Relaxed crystal structures

NbOsSn (F-43m), relaxed in r2SCAN:
{"group": "F-43m", "cell": {"a": 6.225}, "sites": [["Nb", "4a", 0, 0, 0], ["Sn", "4b", 0.5, 0.5, 0.5], ["Os", "4c", 0.25, 0.25, 0.25]]}

Nb4Re3Sn (Im-3m), relaxed in r2SCAN:
{"group": "Im-3m", "cell": {"a": 6.47}, "sites": [["Sn", "2a", 0, 0, 0], ["Re", "6b", 0, 0.5, 0.5], ["Nb", "8c", 0.25, 0.25, 0.25]]}

Nb4Re3Ge (Im-3m), relaxed in r2SCAN:
{"group": "Im-3m", "cell": {"a": 6.386}, "sites": [["Ge", "2a", 0, 0, 0], ["Re", "6b", 0, 0.5, 0.5], ["Nb", "8c", 0.25, 0.25, 0.25]]}

Nb6SnSb (Pm-3), relaxed in r2SCAN:
{"group": "Pm-3", "cell": {"a": 5.293}, "sites": [["Sn", "1a", 0, 0, 0], ["Sb", "1b", 0.5, 0.5, 0.5], ["Nb", "6f", 0.253, 0, 0.5]]}

Nb2Ir2SnSb (P-4m2), relaxed in r2SCAN:
{"group": "P-4m2", "cell": {"a": 4.395, "c": 6.203}, "sites": [["Sn", "1a", 0, 0, 0], ["Sb", "1c", 0.5, 0.5, 0.5], ["Nb", "1b", 0.5, 0.5, 0], ["Nb", "1d", 0, 0, 0.5], ["Ir", "2g", 0, 0.5, 0.253]]}

Nb4W5Sn (R-3m), no spin, relaxed in r2SCAN:
{"group": "R-3m", "cell": {"a": 4.595, "c": 28.122}, "sites": [["Sn", "3a", 0, 0, 0], ["W", "6c", 0, 0, 0.1045], ["W", "6c", 0, 0, 0.1984], ["Nb", "6c", 0, 0, 0.2947], ["Nb", "6c", 0, 0, 0.4016], ["W", "3b", 0, 0, 0.5]]}

Nb4W5Sn (P4/mmm), no spin, relaxed in r2SCAN:
{"group": "P4/mmm", "cell": {"a": 3.274, "c": 15.993}, "sites": [["Sn", "1a", 0, 0, 0], ["Nb", "2h", 0.5, 0.5, 0.1092], ["Nb", "2g", 0, 0, 0.2067], ["W", "2h", 0.5, 0.5, 0.3069], ["W", "2g", 0, 0, 0.4032], ["W", "1d", 0.5, 0.5, 0.5]]}

Nb4WSnC4 (P-6m2), relaxed in r2SCAN:
{"group": "P-6m2", "cell": {"a": 3.131, "c": 15.066}, "sites": [["W", "1a", 0, 0, 0], ["C", "2i", "2/3", "1/3", 0.0849], ["Nb", "2h", "1/3", "2/3", 0.1758], ["C", "2g", 0, 0, 0.2599], ["Nb", "2i", "2/3", "1/3", 0.3394], ["Sn", "1d", "1/3", "2/3", 0.5]]}

HfNb4SnC4 (R-3m), relaxed in PBEsol:
{"group": "R-3m", "cell": {"a": 3.175, "c": 45.066}, "sites": [["Hf", "3a", 0, 0, 0], ["Sn", "3b", 0, 0, 0.5], ["C", "6c", 0, 0, 0.3034], ["Nb", "6c", 0, 0, 0.3921], ["C", "6c", 0, 0, 0.0874], ["Nb", "6c", 0, 0, 0.2211]]}

HfNb4SnC4 (R3m), relaxed in PBEsol:
{"group": "R3m", "cell": {"a": 3.183, "c": 44.548}, "sites": [["Hf", "3a", 0, 0, 0], ["C", "3a", 0, 0, 0.3634], ["Nb", "3a", 0, 0, 0.726], ["C", "3a", 0, 0, 0.088], ["Nb", "3a", 0, 0, 0.4464], ["Sn", "3a", 0, 0, 0.8329], ["C", "3a", 0, 0, 0.6363], ["Nb", "3a", 0, 0, 0.2739], ["C", "3a", 0, 0, 0.9118], ["Nb", "3a", 0, 0, 0.5529]]}

HfNb4SnC4 (R3m), relaxed in PBEsol:
{"group": "R3m", "cell": {"a": 3.172, "c": 45.184}, "sites": [["Nb", "3a", 0, 0, 0], ["C", "3a", 0, 0, 0.3589], ["Hf", "3a", 0, 0, 0.723], ["C", "3a", 0, 0, 0.0865], ["Nb", "3a", 0, 0, 0.4465], ["C", "3a", 0, 0, 0.8115], ["Nb", "3a", 0, 0, 0.5093], ["C", "3a", 0, 0, 0.2035], ["Nb", "3a", 0, 0, 0.8954], ["Sn", "3a", 0, 0, 0.6147]]}

HfNb4SnC4 (R3m), relaxed in r2SCAN:
{"group": "R3m", "cell": {"a": 3.207, "c": 44.844}, "sites": [["Hf", "3a", 0, 0, 0], ["C", "3a", 0, 0, 0.3633], ["Nb", "3a", 0, 0, 0.726], ["C", "3a", 0, 0, 0.088], ["Nb", "3a", 0, 0, 0.4463], ["Sn", "3a", 0, 0, 0.8328], ["C", "3a", 0, 0, 0.6364], ["Nb", "3a", 0, 0, 0.2739], ["C", "3a", 0, 0, 0.9118], ["Nb", "3a", 0, 0, 0.5528]]}

HfNb4SnC4 (R-3m), relaxed in r2SCAN:
{"group": "R-3m", "cell": {"a": 3.2, "c": 45.342}, "sites": [["Hf", "3a", 0, 0, 0], ["Sn", "3b", 0, 0, 0.5], ["C", "6c", 0, 0, 0.3035], ["Nb", "6c", 0, 0, 0.3921], ["C", "6c", 0, 0, 0.0874], ["Nb", "6c", 0, 0, 0.2212]]}
